Relaxed structures: CuAl2 with Fe on 3 of 8 Cu sites

The cell and atoms relaxed within their starting symmetry. The learned potential PET-MAD chose the sites of any additives.

The crystal (Al16Cu5Fe3), relaxed in r2SCAN:
{"group": "I422", "cell": {"a": 8.369, "c": 9.834}, "sites": [["Al", "16k", 0.0809, 0.2531, 0.1271], ["Al", "16k", 0.0818, 0.2501, 0.625], ["Cu", "2a", 0, 0, 0], ["Cu", "4c", 0, 0.5, 0], ["Cu", "4e", 0, 0, 0.2491], ["Fe", "2b", 0, 0, 0.5], ["Fe", "4d", 0, 0.5, 0.25]]}
